Relaxed structures: Nb3Ru4Cu

Biaxial strain was applied to Nb3Ru4Cu in the (001) plane. Positive strain is tensile. The atoms and the rest of the lattice relaxed, so that the only stress is the imposed one.

Nb3Ru4Cu (I4/mmm), -1.2% biaxial strain in the (001) plane, relaxed in r2SCAN:
{"group": "I4/mmm", "cell": {"a": 4.369, "c": 12.448}, "sites": [["Cu", "2b", 0, 0, 0.5], ["Nb", "2a", 0, 0, 0], ["Nb", "4e", 0, 0, 0.2587], ["Ru", "8g", 0, 0.5, 0.1267]]}

Nb3Ru4Cu (I4/mmm), -1.2% biaxial strain in the (001) plane, relaxed in PBEsol:
{"group": "I4/mmm", "cell": {"a": 4.34, "c": 12.386}, "sites": [["Cu", "2b", 0, 0, 0.5], ["Nb", "2a", 0, 0, 0], ["Nb", "4e", 0, 0, 0.2579], ["Ru", "8g", 0, 0.5, 0.1263]]}

Nb3Ru4Cu (I4/mmm), -1.2% biaxial strain in the (001) plane, relaxed in HSE06:
{"group": "I4/mmm", "cell": {"a": 4.351, "c": 12.4}, "sites": [["Cu", "2b", 0, 0, 0.5], ["Nb", "2a", 0, 0, 0], ["Nb", "4e", 0, 0, 0.259], ["Ru", "8g", 0, 0.5, 0.1277]]}

Nb3Ru4Cu (I4/mmm), -2.4% biaxial strain in the (001) plane, relaxed in r2SCAN:
{"group": "I4/mmm", "cell": {"a": 4.316, "c": 12.616}, "sites": [["Cu", "2b", 0, 0, 0.5], ["Nb", "2a", 0, 0, 0], ["Nb", "4e", 0, 0, 0.2577], ["Ru", "8g", 0, 0.5, 0.1269]]}

Nb3Ru4Cu (I4/mmm), -2.4% biaxial strain in the (001) plane, relaxed in PBEsol:
{"group": "I4/mmm", "cell": {"a": 4.288, "c": 12.574}, "sites": [["Cu", "2b", 0, 0, 0.5], ["Nb", "2a", 0, 0, 0], ["Nb", "4e", 0, 0, 0.2568], ["Ru", "8g", 0, 0.5, 0.1264]]}

Nb3Ru4Cu (I4/mmm), -2.4% biaxial strain in the (001) plane, relaxed in HSE06:
{"group": "I4/mmm", "cell": {"a": 4.298, "c": 12.552}, "sites": [["Cu", "2b", 0, 0, 0.5], ["Nb", "2a", 0, 0, 0], ["Nb", "4e", 0, 0, 0.258], ["Ru", "8g", 0, 0.5, 0.128]]}

Nb3Ru4Cu (I4/mmm), -3.6% biaxial strain in the (001) plane, relaxed in r2SCAN:
{"group": "I4/mmm", "cell": {"a": 4.263, "c": 12.815}, "sites": [["Cu", "2b", 0, 0, 0.5], ["Nb", "2a", 0, 0, 0], ["Nb", "4e", 0, 0, 0.2567], ["Ru", "8g", 0, 0.5, 0.127]]}

Nb3Ru4Cu (I4/mmm), -3.6% biaxial strain in the (001) plane, relaxed in PBEsol:
{"group": "I4/mmm", "cell": {"a": 4.235, "c": 12.792}, "sites": [["Cu", "2b", 0, 0, 0.5], ["Nb", "2a", 0, 0, 0], ["Nb", "4e", 0, 0, 0.2557], ["Ru", "8g", 0, 0.5, 0.1265]]}

Nb3Ru4Cu (I4/mmm), -3.6% biaxial strain in the (001) plane, relaxed in HSE06:
{"group": "I4/mmm", "cell": {"a": 4.245, "c": 12.724}, "sites": [["Cu", "2b", 0, 0, 0.5], ["Nb", "2a", 0, 0, 0], ["Nb", "4e", 0, 0, 0.2568], ["Ru", "8g", 0, 0.5, 0.1282]]}

Nb3Ru4Cu (I4/mmm), -3.6% biaxial strain in the (001) plane, other dimensions held, relaxed in r2SCAN:
{"group": "I4/mmm", "cell": {"a": 4.263, "c": 12.3}, "sites": [["Cu", "2b", 0, 0, 0.5], ["Nb", "2a", 0, 0, 0], ["Nb", "4e", 0, 0, 0.2573], ["Ru", "8g", 0, 0.5, 0.1258]]}

Nb3Ru4Cu (I4/mmm), -3.6% biaxial strain in the (001) plane, other dimensions held, relaxed in PBEsol:
{"group": "I4/mmm", "cell": {"a": 4.235, "c": 12.228}, "sites": [["Cu", "2b", 0, 0, 0.5], ["Nb", "2a", 0, 0, 0], ["Nb", "4e", 0, 0, 0.2565], ["Ru", "8g", 0, 0.5, 0.1254]]}

Nb3Ru4Cu (I4/mmm), -3.6% biaxial strain in the (001) plane, other dimensions held, relaxed in HSE06:
{"group": "I4/mmm", "cell": {"a": 4.245, "c": 12.268}, "sites": [["Cu", "2b", 0, 0, 0.5], ["Nb", "2a", 0, 0, 0], ["Nb", "4e", 0, 0, 0.2575], ["Ru", "8g", 0, 0.5, 0.1269]]}
